Relaxed surfaces of YAl2Ge2 (P-3m1)

Miller indices refer to the conventional cell with roughly a = 4.2 Å, c = 6.7 Å. A slab's termination, or an adsorbate's site, needn't be the most stable one. Unless it was free, the lattice is the bulk crystal's, which may come from another functional.

A (01-11) slab (6 Al, 6 Ge and 3 Y atoms), relaxed in RPBE:
15
Lattice="4.3267 0 0 -2.1633 7.6424 0 0 0 23.8768" pbc="T T F"
Al 2.163 4.511 8.304
Ge 0 5.722 8.264
Ge 2.163 2.075 8.664
Y -0.001 0.094 8.915
Al -0.001 3.239 9.664
Al 0 6.198 10.856
Ge 2.163 7.335 11.756
Y 2.163 1.837 11.938
Ge 0 3.981 12.121
Al 2.164 5.118 13.021
Al 0.001 0.436 14.213
Y 0.001 3.581 14.962
Ge 2.164 1.599 15.212
Ge 2.164 5.595 15.612
Al 0 6.806 15.573

A (01-11) slab with N added as an adsorbate (12 Al, 12 Ge, 1 N and 6 Y atoms), relaxed in RPBE with the first 18 atoms held:
31
Lattice="2.1633 7.6424 0 -8.6534 0 0 0 0 23.8768" pbc="T T F"
Ge -4.327 5.722 7.014
Ge 0 5.722 7.014
Al -6.49 4.511 7.054
Al -2.164 4.511 7.054
Ge -6.491 2.075 7.414
Ge -2.164 2.075 7.414
Y -4.328 0.094 7.665
Y -0.001 0.094 7.665
Al -4.327 3.239 8.414
Al -0.001 3.239 8.414
Al -4.327 6.198 9.606
Al 0 6.198 9.606
Ge -6.49 7.335 10.506
Ge -2.164 7.335 10.506
Y -6.49 1.837 10.688
Y -2.163 1.837 10.688
Ge -4.326 3.981 10.871
Ge 0 3.981 10.871
Al -6.545 5.097 11.712
Al -2.192 5.135 11.775
Al -0.015 0.339 12.932
N -1.361 1.633 12.866
Al -4.596 0.323 13.037
Y -0.292 3.393 13.699
Y -4.593 3.579 13.74
Ge -6.66 1.581 14.018
Ge -6.714 5.64 14.26
Ge -2.668 1.511 14.387
Ge -2.415 5.5 14.377
Al -0.278 6.72 14.648
Al -4.533 6.829 14.713

A (01-11) slab with N added as an adsorbate (12 Al, 12 Ge, 1 N and 6 Y atoms), relaxed in RPBE with the first 18 atoms held:
31
Lattice="2.1633 7.6424 0 -8.6534 0 0 0 0 23.8768" pbc="T T F"
Ge -4.327 5.722 7.014
Ge 0 5.722 7.014
Al -6.49 4.511 7.054
Al -2.164 4.511 7.054
Ge -6.491 2.075 7.414
Ge -2.164 2.075 7.414
Y -4.328 0.094 7.665
Y -0.001 0.094 7.665
Al -4.327 3.239 8.414
Al -0.001 3.239 8.414
Al -4.327 6.198 9.606
Al 0 6.198 9.606
Ge -6.49 7.335 10.506
Ge -2.164 7.335 10.506
Y -6.49 1.837 10.688
Y -2.163 1.837 10.688
Ge -4.326 3.981 10.871
Ge 0 3.981 10.871
Al -6.491 5.086 11.776
Al -2.162 5.114 11.756
Al 0.03 0.329 13.021
Al -4.365 0.375 12.989
Y -4.252 3.531 13.691
Ge -6.497 1.702 13.837
Y -0.007 3.725 13.908
Ge -2.12 1.489 13.975
Ge -6.275 5.601 14.34
Ge -2.367 5.677 14.291
Al -0.23 6.81 14.854
Al -4.339 7.059 14.857
N 0.746 5.335 15.251

A (01-11) slab (12 Al, 12 Ge and 6 Y atoms), relaxed in RPBE with the first 18 atoms held:
30
Lattice="2.1633 7.6424 0 -8.6534 0 0 0 0 23.8768" pbc="T T F"
Ge -4.327 5.722 7.014
Ge 0 5.722 7.014
Al -6.49 4.511 7.054
Al -2.164 4.511 7.054
Ge -6.491 2.075 7.414
Ge -2.164 2.075 7.414
Y -4.328 0.094 7.665
Y -0.001 0.094 7.665
Al -4.327 3.239 8.414
Al -0.001 3.239 8.414
Al -4.327 6.198 9.606
Al 0 6.198 9.606
Ge -6.49 7.335 10.506
Ge -2.164 7.335 10.506
Y -6.49 1.837 10.688
Y -2.163 1.837 10.688
Ge -4.326 3.981 10.871
Ge 0 3.981 10.871
Al -6.488 5.127 11.784
Al -2.163 5.129 11.787
Al -4.324 0.425 12.981
Al 0.002 0.424 12.978
Y -4.325 3.58 13.716
Y 0.005 3.582 13.715
Ge -6.488 1.605 13.978
Ge -2.158 1.604 13.986
Ge -6.484 5.602 14.373
Ge -2.159 5.601 14.377
Al -4.322 6.826 14.437
Al 0.004 6.825 14.445
